Relaxed structures from a DFT study of a neutral Al atom on Ga's site in clean GaAs(001)-c(4×4)α

They can include metastable forms and reference structures, such as a clean host or a free molecule. Learned potentials proposed many of the starting structures, and made any amorphous part.

A slab (AlAs59Ga50H12), relaxed in r2SCAN+rVV10 with the first 28 atoms held:
122
Lattice="11.2954 0 0 0 11.2954 0 0 0 32.5" pbc="T T F"
H 3.413 0.589 6
H 9.061 0.589 6
H 5.058 2.235 6
H 10.706 2.235 6
H 0.589 3.413 6
H 6.237 3.413 6
H 3.413 6.237 6
H 9.061 6.237 6
H 5.058 7.882 6
H 10.706 7.882 6
H 0.589 9.061 6
H 6.237 9.061 6
As 4.236 1.412 6.994
As 9.883 1.412 6.994
As 1.412 4.236 6.994
As 7.06 4.236 6.994
As 4.236 7.06 6.994
As 9.883 7.06 6.994
As 1.412 9.883 6.994
As 7.06 9.883 6.994
Ga 0 0 8.406
Ga 5.648 0 8.406
Ga 2.824 2.824 8.406
Ga 8.472 2.824 8.406
Ga 0 5.648 8.406
Ga 5.648 5.648 8.406
Ga 2.824 8.472 8.406
Ga 8.472 8.472 8.406
As 1.423 1.373 9.816
As 7.071 1.373 9.819
As 4.197 4.246 9.82
As 9.845 4.246 9.815
As 1.423 7.021 9.819
As 7.07 7.021 9.815
As 4.197 9.894 9.815
As 9.845 9.895 9.82
Ga 5.61 2.785 11.201
Ga 11.258 2.786 11.194
Ga 5.609 8.433 11.192
Ga 11.259 8.434 11.201
Ga 2.748 5.574 11.267
Ga 8.396 5.572 11.259
Ga 2.749 11.221 11.261
Ga 8.398 11.222 11.268
As 4.189 1.362 12.62
As 9.842 1.371 12.622
As 4.193 7.018 12.62
As 9.835 7.011 12.617
As 1.341 4.167 12.664
As 6.996 4.172 12.664
As 1.349 9.82 12.666
As 6.989 9.813 12.661
Ga 8.423 8.406 14.049
Ga 2.776 2.76 14.05
Ga 8.432 2.769 14.056
Ga 5.589 5.606 14.054
Ga 11.224 5.598 14.053
Ga 2.786 8.415 14.056
Ga 5.582 11.241 14.053
Ga 11.239 11.256 14.057
As 7.011 1.35 15.448
As 1.357 7.004 15.448
As 1.366 1.359 15.475
As 4.179 4.185 15.453
As 9.824 4.19 15.486
As 7.011 7.004 15.474
As 4.183 9.831 15.486
As 9.824 9.831 15.451
Ga 5.596 2.762 16.848
Ga 11.25 2.774 16.892
Ga 2.756 5.59 16.857
Ga 8.407 5.599 16.906
Ga 5.605 8.413 16.898
Ga 11.245 8.422 16.854
Ga 2.769 11.244 16.9
Ga 8.417 11.239 16.863
As 9.831 1.338 18.279
As 4.198 1.375 18.291
As 1.372 4.195 18.298
As 6.988 4.154 18.287
As 4.157 6.991 18.28
As 9.847 7.025 18.293
As 1.335 9.828 18.286
As 7.023 9.844 18.3
Ga 8.418 2.746 19.685
Ga 2.783 2.78 19.714
Ga 5.517 5.52 19.68
Ga 11.254 5.612 19.709
Ga 2.749 8.416 19.685
Ga 8.478 8.474 19.711
Ga 11.224 11.226 19.724
Ga 5.609 11.256 19.709
As 6.985 6.984 20.954
As 1.363 1.362 21.08
As 7.03 1.359 21.149
As 9.895 4.108 21.066
As 1.36 7.029 21.149
As 4.107 9.896 21.066
As 4.153 4.154 21.22
As 9.856 9.856 21.228
Ga 8.386 5.533 22.295
Ga 5.535 8.388 22.292
Ga 2.741 0.039 22.586
Ga 8.564 0.151 22.641
Ga 5.535 2.632 22.603
Ga 0.04 2.741 22.585
Ga 2.631 5.533 22.604
Ga 0.152 8.565 22.64
As 9.766 6.987 23.726
As 6.987 9.766 23.726
As 7.025 4.194 23.947
As 4.195 7.025 23.944
As 4.128 1.351 24.137
As 1.351 4.128 24.139
As 10.081 1.291 24.182
As 1.291 10.08 24.184
Ga 9.238 3.476 24.611
Al 6.428 6.427 24.556
Ga 3.476 9.237 24.611
As 8.107 8.107 25.239
As 10.785 5.315 25.268
As 5.315 10.785 25.268

A slab (AlAs59Ga50H12), relaxed in r2SCAN+rVV10 with the first 28 atoms held:
122
Lattice="11.2954 0 0 0 11.2954 0 0 0 32.5" pbc="T T F"
H 3.413 0.589 6
H 9.061 0.589 6
H 5.058 2.235 6
H 10.706 2.235 6
H 0.589 3.413 6
H 6.237 3.413 6
H 3.413 6.237 6
H 9.061 6.237 6
H 5.058 7.882 6
H 10.706 7.882 6
H 0.589 9.061 6
H 6.237 9.061 6
As 4.236 1.412 6.994
As 9.883 1.412 6.994
As 1.412 4.236 6.994
As 7.06 4.236 6.994
As 4.236 7.06 6.994
As 9.883 7.06 6.994
As 1.412 9.883 6.994
As 7.06 9.883 6.994
Ga 0 0 8.406
Ga 5.648 0 8.406
Ga 2.824 2.824 8.406
Ga 8.472 2.824 8.406
Ga 0 5.648 8.406
Ga 5.648 5.648 8.406
Ga 2.824 8.472 8.406
Ga 8.472 8.472 8.406
As 1.423 1.373 9.815
As 7.071 1.373 9.819
As 4.197 4.246 9.82
As 9.845 4.246 9.815
As 1.423 7.022 9.819
As 7.07 7.021 9.814
As 4.197 9.895 9.815
As 9.845 9.895 9.82
Ga 5.61 2.785 11.201
Ga 11.258 2.786 11.194
Ga 5.609 8.433 11.192
Ga 11.259 8.435 11.202
Ga 2.749 5.574 11.267
Ga 8.396 5.573 11.258
Ga 2.749 11.222 11.26
Ga 8.398 11.222 11.267
As 4.189 1.363 12.62
As 9.842 1.371 12.622
As 4.194 7.018 12.619
As 9.834 7.012 12.617
As 1.341 4.167 12.664
As 6.996 4.172 12.664
As 1.349 9.821 12.666
As 6.99 9.813 12.661
Ga 2.776 2.76 14.051
Ga 8.432 2.769 14.056
Ga 5.589 5.606 14.054
Ga 11.224 5.598 14.052
Ga 2.786 8.415 14.055
Ga 8.423 8.406 14.05
Ga 5.582 11.24 14.053
Ga 11.239 11.256 14.057
As 7.011 1.35 15.446
As 1.357 7.004 15.446
As 1.365 1.36 15.477
As 4.179 4.186 15.453
As 9.824 4.19 15.485
As 7.011 7.004 15.475
As 4.183 9.83 15.485
As 9.824 9.832 15.452
Ga 5.597 2.762 16.847
Ga 11.248 2.776 16.893
Ga 2.756 5.591 16.857
Ga 8.409 5.598 16.906
Ga 5.604 8.413 16.898
Ga 11.247 8.422 16.853
Ga 2.769 11.242 16.9
Ga 8.416 11.241 16.863
As 9.831 1.339 18.281
As 4.198 1.375 18.289
As 1.372 4.196 18.299
As 6.99 4.153 18.286
As 4.156 6.991 18.28
As 9.85 7.024 18.292
As 1.336 9.827 18.286
As 7.023 9.846 18.299
Ga 8.418 2.746 19.689
Ga 2.783 2.779 19.713
Ga 5.517 5.519 19.676
Ga 11.259 5.616 19.712
Ga 2.749 8.416 19.689
Ga 8.478 8.473 19.706
Ga 11.225 11.226 19.723
Ga 5.609 11.259 19.708
As 6.984 6.985 20.944
As 1.364 1.359 21.08
As 9.896 4.112 21.07
As 4.11 9.897 21.067
As 7.028 1.36 21.152
As 4.153 4.152 21.217
As 1.363 7.031 21.158
As 9.856 9.855 21.223
Ga 8.381 5.547 22.289
Ga 5.54 8.382 22.288
Ga 2.743 0.036 22.588
Ga 8.564 0.144 22.637
Ga 5.529 2.634 22.606
Ga 0.041 2.734 22.584
Ga 2.633 5.525 22.609
Ga 0.148 8.57 22.645
As 9.761 6.991 23.726
As 6.988 9.76 23.726
As 7.033 4.194 23.942
As 4.198 7.033 23.933
As 4.127 1.349 24.141
As 1.351 4.118 24.141
As 10.067 1.29 24.178
As 1.291 10.084 24.189
Al 9.26 3.496 24.565
Ga 6.399 6.399 24.622
Ga 3.475 9.239 24.618
As 8.091 8.091 25.23
As 10.797 5.329 25.276
As 5.318 10.783 25.269

A slab (AlAs59Ga50H12), relaxed in r2SCAN+rVV10 with the first 28 atoms held:
122
Lattice="11.2954 0 0 0 11.2954 0 0 0 32.5" pbc="T T F"
H 3.413 0.589 6
H 9.061 0.589 6
H 5.058 2.235 6
H 10.706 2.235 6
H 0.589 3.413 6
H 6.237 3.413 6
H 3.413 6.237 6
H 9.061 6.237 6
H 5.058 7.882 6
H 10.706 7.882 6
H 0.589 9.061 6
H 6.237 9.061 6
As 4.236 1.412 6.994
As 9.883 1.412 6.994
As 1.412 4.236 6.994
As 7.06 4.236 6.994
As 4.236 7.06 6.994
As 9.883 7.06 6.994
As 1.412 9.883 6.994
As 7.06 9.883 6.994
Ga 0 0 8.406
Ga 5.648 0 8.406
Ga 2.824 2.824 8.406
Ga 8.472 2.824 8.406
Ga 0 5.648 8.406
Ga 5.648 5.648 8.406
Ga 2.824 8.472 8.406
Ga 8.472 8.472 8.406
As 1.423 1.373 9.816
As 7.071 1.373 9.819
As 4.197 4.246 9.82
As 9.845 4.246 9.816
As 1.423 7.021 9.819
As 7.07 7.021 9.815
As 4.197 9.894 9.815
As 9.845 9.895 9.82
Ga 5.61 2.785 11.201
Ga 11.258 2.785 11.194
Ga 5.609 8.433 11.192
Ga 11.259 8.434 11.201
Ga 2.748 5.573 11.267
Ga 8.396 5.573 11.259
Ga 2.749 11.221 11.261
Ga 8.398 11.222 11.268
As 4.189 1.362 12.62
As 9.842 1.371 12.622
As 4.194 7.017 12.62
As 9.834 7.011 12.617
As 1.341 4.167 12.664
As 6.996 4.172 12.664
As 1.349 9.82 12.667
As 6.99 9.812 12.661
Ga 2.776 2.759 14.051
Ga 8.432 2.769 14.056
Ga 5.589 5.606 14.054
Ga 11.224 5.598 14.053
Ga 2.786 8.415 14.056
Ga 8.423 8.406 14.05
Ga 5.581 11.241 14.053
Ga 11.239 11.256 14.057
As 7.011 1.35 15.447
As 1.357 7.004 15.447
As 1.365 1.359 15.476
As 4.179 4.185 15.454
As 9.824 4.19 15.485
As 7.011 7.003 15.475
As 4.183 9.83 15.486
As 9.824 9.831 15.452
Ga 5.598 2.763 16.848
Ga 11.248 2.775 16.892
Ga 2.756 5.589 16.857
Ga 8.407 5.598 16.907
Ga 5.605 8.413 16.897
Ga 11.245 8.421 16.854
Ga 2.769 11.243 16.9
Ga 8.416 11.24 16.863
As 9.83 1.339 18.28
As 4.198 1.375 18.289
As 1.371 4.196 18.298
As 6.989 4.153 18.288
As 4.156 6.99 18.278
As 9.848 7.024 18.294
As 1.335 9.827 18.286
As 7.023 9.845 18.299
Ga 8.422 2.748 19.691
Ga 2.782 2.778 19.711
Ga 5.52 5.524 19.677
Ga 11.253 5.609 19.713
Ga 2.749 8.415 19.685
Ga 8.474 8.472 19.709
Ga 11.223 11.226 19.722
Ga 5.609 11.258 19.708
As 6.988 6.982 20.958
As 1.367 1.357 21.078
As 9.895 4.111 21.08
As 4.109 9.895 21.065
As 7.028 1.36 21.152
As 4.152 4.153 21.215
As 1.362 7.028 21.152
As 9.855 9.855 21.225
Al 8.371 5.527 22.311
Ga 5.534 8.381 22.287
Ga 2.741 0.032 22.583
Ga 8.563 0.147 22.639
Ga 5.521 2.627 22.603
Ga 0.044 2.733 22.582
Ga 2.63 5.524 22.604
Ga 0.153 8.569 22.64
As 9.763 6.995 23.716
As 6.984 9.761 23.725
As 7.02 4.191 23.943
As 4.192 7.033 23.931
As 4.12 1.346 24.139
As 1.35 4.12 24.141
As 10.078 1.288 24.181
As 1.291 10.08 24.183
Ga 9.241 3.476 24.605
Ga 6.397 6.405 24.62
Ga 3.475 9.24 24.619
As 8.092 8.094 25.228
As 10.784 5.316 25.259
As 5.316 10.786 25.27

A slab (AlAs59Ga50H12), relaxed in r2SCAN+rVV10 with the first 28 atoms held:
122
Lattice="11.2954 0 0 0 11.2954 0 0 0 32.5" pbc="T T F"
H 3.413 0.589 6
H 9.061 0.589 6
H 5.058 2.235 6
H 10.706 2.235 6
H 0.589 3.413 6
H 6.237 3.413 6
H 3.413 6.237 6
H 9.061 6.237 6
H 5.058 7.882 6
H 10.706 7.882 6
H 0.589 9.061 6
H 6.237 9.061 6
As 4.236 1.412 6.994
As 9.883 1.412 6.994
As 1.412 4.236 6.994
As 7.06 4.236 6.994
As 4.236 7.06 6.994
As 9.883 7.06 6.994
As 1.412 9.883 6.994
As 7.06 9.883 6.994
Ga 0 0 8.406
Ga 5.648 0 8.406
Ga 2.824 2.824 8.406
Ga 8.472 2.824 8.406
Ga 0 5.648 8.406
Ga 5.648 5.648 8.406
Ga 2.824 8.472 8.406
Ga 8.472 8.472 8.406
As 1.423 1.373 9.816
As 7.071 1.373 9.819
As 4.197 4.246 9.82
As 9.845 4.246 9.815
As 1.423 7.021 9.819
As 7.07 7.021 9.814
As 4.197 9.894 9.815
As 9.845 9.895 9.82
Ga 5.61 2.785 11.201
Ga 11.258 2.786 11.194
Ga 5.609 8.433 11.192
Ga 11.259 8.434 11.201
Ga 2.748 5.574 11.267
Ga 8.396 5.573 11.259
Ga 2.749 11.221 11.261
Ga 8.398 11.222 11.268
As 4.189 1.362 12.62
As 9.842 1.371 12.622
As 4.194 7.017 12.62
As 9.834 7.011 12.617
As 1.341 4.167 12.664
As 6.996 4.172 12.664
As 1.349 9.82 12.666
As 6.99 9.812 12.661
Ga 2.776 2.759 14.051
Ga 8.432 2.769 14.056
Ga 5.589 5.606 14.054
Ga 11.224 5.598 14.053
Ga 2.786 8.415 14.056
Ga 8.423 8.406 14.05
Ga 5.581 11.24 14.053
Ga 11.239 11.256 14.057
As 7.011 1.35 15.447
As 1.357 7.004 15.447
As 1.366 1.359 15.476
As 4.179 4.185 15.453
As 9.824 4.189 15.486
As 7.01 7.004 15.475
As 4.183 9.831 15.486
As 9.824 9.831 15.452
Ga 5.596 2.762 16.848
Ga 11.249 2.774 16.892
Ga 2.756 5.59 16.856
Ga 8.407 5.597 16.907
Ga 5.604 8.414 16.898
Ga 11.247 8.422 16.854
Ga 2.769 11.243 16.901
Ga 8.416 11.24 16.863
As 9.831 1.338 18.28
As 4.199 1.374 18.291
As 1.373 4.194 18.297
As 6.988 4.152 18.287
As 4.155 6.991 18.279
As 9.848 7.024 18.291
As 1.336 9.828 18.287
As 7.021 9.847 18.3
Ga 8.419 2.744 19.687
Ga 2.783 2.78 19.714
Ga 5.515 5.52 19.677
Ga 11.256 5.612 19.708
Ga 2.751 8.417 19.688
Ga 8.476 8.473 19.705
Ga 11.223 11.226 19.725
Ga 5.611 11.259 19.713
As 6.983 6.986 20.946
As 1.363 1.361 21.081
As 9.896 4.11 21.066
As 4.11 9.897 21.069
As 7.025 1.367 21.158
As 4.155 4.15 21.223
As 1.36 7.03 21.15
As 9.854 9.853 21.226
Ga 8.383 5.541 22.284
Ga 5.54 8.384 22.291
Ga 2.741 0.04 22.589
Ga 8.562 0.146 22.638
Ga 0.039 2.741 22.583
Al 5.545 2.652 22.626
Ga 2.628 5.526 22.601
Ga 0.148 8.563 22.639
As 9.76 6.985 23.728
As 6.986 9.762 23.733
As 7.04 4.205 23.94
As 4.193 7.031 23.93
As 4.13 1.342 24.142
As 1.35 4.124 24.14
As 10.079 1.289 24.178
As 1.288 10.076 24.18
Ga 9.248 3.475 24.619
Ga 6.396 6.407 24.626
Ga 3.473 9.238 24.617
As 8.093 8.09 25.234
As 10.787 5.317 25.271
As 5.309 10.784 25.275

A slab (AlAs59Ga50H12), relaxed in r2SCAN+rVV10 with the first 28 atoms held:
122
Lattice="11.2954 0 0 0 11.2954 0 0 0 32.5" pbc="T T F"
H 3.413 0.589 6
H 9.061 0.589 6
H 5.058 2.235 6
H 10.706 2.235 6
H 0.589 3.413 6
H 6.237 3.413 6
H 3.413 6.237 6
H 9.061 6.237 6
H 5.058 7.882 6
H 10.706 7.882 6
H 0.589 9.061 6
H 6.237 9.061 6
As 4.236 1.412 6.994
As 9.883 1.412 6.994
As 1.412 4.236 6.994
As 7.06 4.236 6.994
As 4.236 7.06 6.994
As 9.883 7.06 6.994
As 1.412 9.883 6.994
As 7.06 9.883 6.994
Ga 0 0 8.406
Ga 5.648 0 8.406
Ga 2.824 2.824 8.406
Ga 8.472 2.824 8.406
Ga 0 5.648 8.406
Ga 5.648 5.648 8.406
Ga 2.824 8.472 8.406
Ga 8.472 8.472 8.406
As 1.423 1.373 9.816
As 7.071 1.373 9.819
As 4.197 4.246 9.82
As 9.845 4.246 9.815
As 1.423 7.021 9.819
As 7.07 7.021 9.814
As 4.197 9.894 9.816
As 9.845 9.895 9.82
Ga 5.61 2.785 11.201
Ga 11.258 2.786 11.194
Ga 5.609 8.432 11.192
Ga 11.258 8.434 11.201
Ga 2.748 5.574 11.267
Ga 8.396 5.573 11.259
Ga 2.749 11.221 11.261
Ga 8.398 11.222 11.268
As 4.189 1.363 12.62
As 9.842 1.371 12.622
As 4.194 7.017 12.62
As 9.834 7.011 12.617
As 1.341 4.167 12.664
As 6.996 4.172 12.664
As 1.349 9.82 12.666
As 6.99 9.812 12.661
Ga 2.776 2.76 14.051
Ga 8.432 2.769 14.056
Ga 5.589 5.606 14.054
Ga 11.224 5.598 14.053
Ga 2.786 8.415 14.055
Ga 8.423 8.406 14.05
Ga 5.582 11.241 14.053
Ga 11.239 11.256 14.057
As 7.011 1.35 15.447
As 1.357 7.004 15.447
As 1.366 1.359 15.476
As 4.179 4.185 15.454
As 9.824 4.189 15.486
As 7.01 7.004 15.476
As 4.183 9.83 15.486
As 9.824 9.831 15.452
Ga 5.596 2.761 16.847
Ga 11.249 2.774 16.892
Ga 2.756 5.59 16.857
Ga 8.408 5.598 16.906
Ga 5.604 8.414 16.898
Ga 11.247 8.422 16.854
Ga 2.769 11.242 16.901
Ga 8.416 11.24 16.863
As 9.83 1.338 18.28
As 4.198 1.374 18.29
As 1.372 4.195 18.297
As 6.988 4.152 18.285
As 4.155 6.992 18.28
As 9.849 7.025 18.291
As 1.335 9.828 18.288
As 7.022 9.846 18.3
Ga 8.418 2.746 19.687
Ga 2.78 2.778 19.712
Ga 5.518 5.521 19.675
Ga 11.256 5.611 19.709
Ga 2.749 8.416 19.689
Ga 8.477 8.474 19.706
Ga 11.225 11.229 19.725
Ga 5.609 11.257 19.711
As 6.987 6.983 20.944
As 1.37 1.357 21.086
As 9.895 4.111 21.066
As 4.11 9.895 21.074
As 7.029 1.36 21.153
As 4.153 4.153 21.215
As 1.361 7.026 21.153
As 9.854 9.856 21.226
Ga 8.379 5.536 22.289
Ga 5.541 8.374 22.288
Al 2.741 0.023 22.601
Ga 8.562 0.146 22.643
Ga 5.524 2.63 22.606
Ga 0.036 2.74 22.579
Ga 2.63 5.522 22.605
Ga 0.145 8.561 22.64
As 9.759 6.985 23.726
As 6.986 9.757 23.728
As 7.034 4.193 23.931
As 4.201 7.021 23.93
As 4.127 1.356 24.144
As 1.346 4.121 24.14
As 10.08 1.289 24.179
As 1.297 10.06 24.188
Ga 9.241 3.474 24.617
Ga 6.404 6.394 24.629
Ga 3.486 9.226 24.617
As 8.093 8.09 25.234
As 10.785 5.316 25.27
As 5.316 10.782 25.271

A slab (AlAs59Ga50H12), relaxed in r2SCAN+rVV10 with the first 28 atoms held:
122
Lattice="11.2954 0 0 0 11.2954 0 0 0 32.5" pbc="T T F"
H 3.413 0.589 6
H 9.061 0.589 6
H 5.058 2.235 6
H 10.706 2.235 6
H 0.589 3.413 6
H 6.237 3.413 6
H 3.413 6.237 6
H 9.061 6.237 6
H 5.058 7.882 6
H 10.706 7.882 6
H 0.589 9.061 6
H 6.237 9.061 6
As 4.236 1.412 6.994
As 9.883 1.412 6.994
As 1.412 4.236 6.994
As 7.06 4.236 6.994
As 4.236 7.06 6.994
As 9.883 7.06 6.994
As 1.412 9.883 6.994
As 7.06 9.883 6.994
Ga 0 0 8.406
Ga 5.648 0 8.406
Ga 2.824 2.824 8.406
Ga 8.472 2.824 8.406
Ga 0 5.648 8.406
Ga 5.648 5.648 8.406
Ga 2.824 8.472 8.406
Ga 8.472 8.472 8.406
As 1.423 1.373 9.816
As 7.071 1.373 9.819
As 4.197 4.246 9.82
As 9.845 4.246 9.816
As 1.423 7.021 9.819
As 7.07 7.02 9.814
As 4.197 9.894 9.815
As 9.845 9.895 9.82
Ga 5.61 2.785 11.201
Ga 11.258 2.785 11.194
Ga 5.609 8.432 11.192
Ga 11.259 8.434 11.201
Ga 2.748 5.574 11.267
Ga 8.396 5.573 11.259
Ga 2.749 11.221 11.261
Ga 8.398 11.222 11.268
As 4.189 1.363 12.62
As 9.842 1.371 12.622
As 4.194 7.017 12.62
As 9.834 7.011 12.617
As 1.341 4.167 12.664
As 6.996 4.172 12.664
As 1.349 9.82 12.667
As 6.99 9.812 12.661
Ga 2.776 2.76 14.051
Ga 8.432 2.77 14.056
Ga 5.589 5.606 14.054
Ga 11.224 5.598 14.052
Ga 2.786 8.415 14.056
Ga 8.422 8.406 14.051
Ga 5.581 11.241 14.052
Ga 11.239 11.256 14.057
As 7.011 1.349 15.446
As 1.356 7.004 15.446
As 1.366 1.359 15.476
As 4.179 4.185 15.454
As 9.825 4.189 15.485
As 7.01 7.003 15.476
As 4.183 9.832 15.485
As 9.824 9.831 15.452
Ga 5.598 2.761 16.847
Ga 11.249 2.775 16.893
Ga 2.755 5.592 16.856
Ga 8.408 5.596 16.906
Ga 5.602 8.414 16.897
Ga 11.246 8.422 16.854
Ga 2.769 11.243 16.902
Ga 8.416 11.24 16.863
As 9.831 1.336 18.281
As 4.198 1.375 18.291
As 1.373 4.195 18.299
As 6.988 4.153 18.288
As 4.156 6.991 18.281
As 9.849 7.024 18.293
As 1.334 9.828 18.288
As 7.022 9.846 18.3
Ga 8.42 2.745 19.686
Ga 2.781 2.778 19.717
Al 5.519 5.521 19.681
Ga 11.255 5.611 19.711
Ga 2.748 8.417 19.686
Ga 8.48 8.476 19.708
Ga 11.224 11.226 19.726
Ga 5.609 11.258 19.71
As 6.988 6.987 20.944
As 1.362 1.361 21.083
As 9.894 4.111 21.068
As 4.11 9.895 21.068
As 7.029 1.36 21.153
As 4.152 4.152 21.224
As 1.361 7.028 21.153
As 9.855 9.856 21.229
Ga 8.379 5.538 22.293
Ga 5.54 8.38 22.29
Ga 2.741 0.034 22.586
Ga 8.562 0.147 22.643
Ga 5.525 2.627 22.609
Ga 0.036 2.741 22.585
Ga 2.626 5.523 22.61
Ga 0.149 8.563 22.643
As 9.76 6.985 23.729
As 6.985 9.76 23.73
As 7.03 4.195 23.935
As 4.196 7.03 23.931
As 4.124 1.344 24.144
As 1.345 4.124 24.146
As 10.077 1.291 24.182
As 1.291 10.075 24.184
Ga 9.237 3.476 24.62
Ga 6.398 6.397 24.629
Ga 3.477 9.236 24.62
As 8.09 8.089 25.235
As 10.781 5.316 25.275
As 5.316 10.782 25.274

A slab (AlAs59Ga50H12), relaxed in r2SCAN+rVV10 with the first 28 atoms held:
122
Lattice="11.2954 0 0 0 11.2954 0 0 0 32.5" pbc="T T F"
H 3.413 0.589 6
H 9.061 0.589 6
H 5.058 2.235 6
H 10.706 2.235 6
H 0.589 3.413 6
H 6.237 3.413 6
H 3.413 6.237 6
H 9.061 6.237 6
H 5.058 7.882 6
H 10.706 7.882 6
H 0.589 9.061 6
H 6.237 9.061 6
As 4.236 1.412 6.994
As 9.883 1.412 6.994
As 1.412 4.236 6.994
As 7.06 4.236 6.994
As 4.236 7.06 6.994
As 9.883 7.06 6.994
As 1.412 9.883 6.994
As 7.06 9.883 6.994
Ga 0 0 8.406
Ga 5.648 0 8.406
Ga 2.824 2.824 8.406
Ga 8.472 2.824 8.406
Ga 0 5.648 8.406
Ga 5.648 5.648 8.406
Ga 2.824 8.472 8.406
Ga 8.472 8.472 8.406
As 1.423 1.373 9.816
As 7.071 1.373 9.819
As 4.197 4.246 9.82
As 9.845 4.246 9.815
As 1.423 7.021 9.819
As 7.07 7.021 9.815
As 4.197 9.894 9.815
As 9.845 9.895 9.82
Ga 5.61 2.785 11.201
Ga 11.257 2.786 11.194
Ga 5.609 8.433 11.192
Ga 11.259 8.434 11.201
Ga 2.748 5.574 11.267
Ga 8.396 5.573 11.259
Ga 2.749 11.221 11.261
Ga 8.398 11.222 11.268
As 4.189 1.362 12.62
As 9.842 1.371 12.622
As 4.194 7.017 12.62
As 9.834 7.011 12.617
As 1.34 4.167 12.664
As 6.996 4.172 12.664
As 1.349 9.82 12.667
As 6.989 9.812 12.661
Ga 2.776 2.759 14.05
Ga 8.423 8.406 14.049
Ga 8.432 2.769 14.056
Ga 5.589 5.606 14.054
Ga 11.224 5.598 14.053
Ga 2.786 8.415 14.056
Ga 5.582 11.241 14.054
Ga 11.239 11.256 14.057
As 7.011 1.35 15.447
As 1.357 7.004 15.447
As 1.367 1.359 15.476
As 4.177 4.185 15.452
As 9.824 4.189 15.486
As 7.011 7.005 15.475
As 4.183 9.83 15.487
As 9.825 9.83 15.451
Ga 5.594 2.763 16.846
Ga 11.25 2.773 16.891
Ga 2.755 5.59 16.857
Ga 8.406 5.599 16.906
Ga 5.604 8.414 16.899
Ga 11.246 8.422 16.855
Ga 2.769 11.243 16.902
Ga 8.418 11.239 16.862
As 9.83 1.339 18.281
As 4.198 1.374 18.291
As 1.372 4.195 18.299
As 6.986 4.153 18.286
As 4.154 6.992 18.28
As 9.849 7.024 18.293
As 1.336 9.827 18.289
As 7.023 9.846 18.3
Al 8.418 2.748 19.69
Ga 2.782 2.778 19.714
Ga 5.516 5.523 19.676
Ga 11.258 5.613 19.712
Ga 2.75 8.416 19.689
Ga 8.477 8.473 19.708
Ga 11.225 11.226 19.725
Ga 5.609 11.257 19.713
As 6.986 6.984 20.946
As 1.363 1.362 21.084
As 9.898 4.111 21.069
As 4.11 9.895 21.07
As 7.028 1.359 21.157
As 4.153 4.152 21.219
As 1.363 7.028 21.155
As 9.854 9.855 21.228
Ga 8.379 5.537 22.293
Ga 5.539 8.379 22.289
Ga 2.74 0.036 22.588
Ga 8.562 0.144 22.646
Ga 5.522 2.627 22.61
Ga 0.041 2.744 22.589
Ga 2.63 5.523 22.608
Ga 0.148 8.564 22.642
As 9.759 6.987 23.729
As 6.987 9.757 23.73
As 7.03 4.194 23.935
As 4.198 7.03 23.931
As 4.121 1.347 24.147
As 1.351 4.124 24.149
As 10.078 1.291 24.183
As 1.291 10.075 24.185
Ga 9.238 3.476 24.619
Ga 6.399 6.397 24.628
Ga 3.477 9.236 24.618
As 8.091 8.089 25.237
As 10.783 5.317 25.272
As 5.317 10.782 25.273
